Relaxed structures: Pt(001) on KTaO3(110) (cubic perovskite structure)

The metal film is strained to fit the substrate, and the learned potential PET-MAD placed it. DFT then relaxed the substrate's upper half and the film's two nearest planes, with the rest of the film rigid.

The substrate's slab alone (6 K, 18 O and 6 Ta atoms), relaxed in r2SCAN+rVV10:
30
Lattice="-5.6299 0 0 0 -7.9619 0 0 0 27.3333" pbc="T T F"
O -1.664 -5.971 5.5
O -1.664 -1.99 5.5
K -0.127 -3.981 6.348
K -0.127 0 6.348
O -3.111 -3.981 6.815
O -3.111 0 6.815
Ta -2.76 -5.972 6.911
Ta -2.76 -1.991 6.911
O -4.484 -5.971 8.116
O -4.484 -1.99 8.116
O -1.571 -5.971 8.311
O -1.571 -1.99 8.311
Ta 0 -5.971 9.638
K -2.815 -3.981 9.638
O 0 -3.981 9.638
Ta 0 -1.991 9.638
K -2.815 0 9.638
O 0 0 9.638
O -1.577 -5.973 10.961
O -1.577 -1.99 10.961
O -4.48 -5.971 11.156
O -4.48 -1.991 11.156
Ta -2.744 -5.972 12.38
Ta -2.744 -1.991 12.38
O -3.102 -3.982 12.484
O -3.103 0 12.482
K -0.111 0 12.827
K -0.106 -3.981 12.865
O -1.607 -5.973 13.756
O -1.607 -1.99 13.756

The substrate's slab alone (6 K, 18 O and 6 Ta atoms), relaxed in r2SCAN+rVV10:
30
Lattice="-5.6299 0 0 0 -7.9619 0 0 0 27.3333" pbc="T T F"
O -1.664 -5.971 5.5
O -1.664 -1.99 5.5
K -0.127 -3.981 6.348
K -0.127 0 6.348
O -3.111 -3.981 6.815
O -3.111 0 6.815
Ta -2.76 -5.972 6.911
Ta -2.76 -1.991 6.911
O -4.484 -5.971 8.116
O -4.484 -1.99 8.116
O -1.571 -5.971 8.311
O -1.571 -1.99 8.311
Ta 0 -5.971 9.638
K -2.815 -3.981 9.638
O 0 -3.981 9.638
Ta 0 -1.991 9.638
K -2.815 0 9.638
O 0 0 9.638
O -1.574 -5.971 10.961
O -1.574 -1.99 10.961
O -4.489 -5.971 11.164
O -4.489 -1.991 11.164
Ta -2.761 -5.971 12.362
Ta -2.761 -1.99 12.362
O -3.111 -3.981 12.457
O -3.111 0 12.457
K -0.128 -3.981 12.93
K -0.128 0.001 12.93
O -1.669 -5.971 13.775
O -1.669 -1.99 13.775

The strained film alone (24 Pt atoms), relaxed in r2SCAN+rVV10:
24
Lattice="-5.6299 0 0 0 -7.9619 0 0 0 27.3333" pbc="T T F"
Pt -3.422 -6.908 15.767
Pt -0.607 -6.908 15.767
Pt -3.422 -4.254 15.767
Pt -0.607 -4.254 15.767
Pt -3.422 -1.6 15.767
Pt -0.607 -1.6 15.767
Pt -4.829 -5.578 17.725
Pt -2.014 -5.578 17.725
Pt -4.829 -2.924 17.725
Pt -2.014 -2.924 17.725
Pt -4.829 -0.271 17.725
Pt -2.014 -0.271 17.725
Pt -3.42 -6.902 19.701
Pt -0.605 -6.902 19.701
Pt -3.42 -4.248 19.701
Pt -0.605 -4.248 19.701
Pt -3.42 -1.594 19.701
Pt -0.605 -1.594 19.701
Pt -4.827 -5.575 21.663
Pt -2.012 -5.575 21.663
Pt -4.827 -2.921 21.663
Pt -2.012 -2.921 21.663
Pt -4.827 -0.267 21.663
Pt -2.012 -0.267 21.663
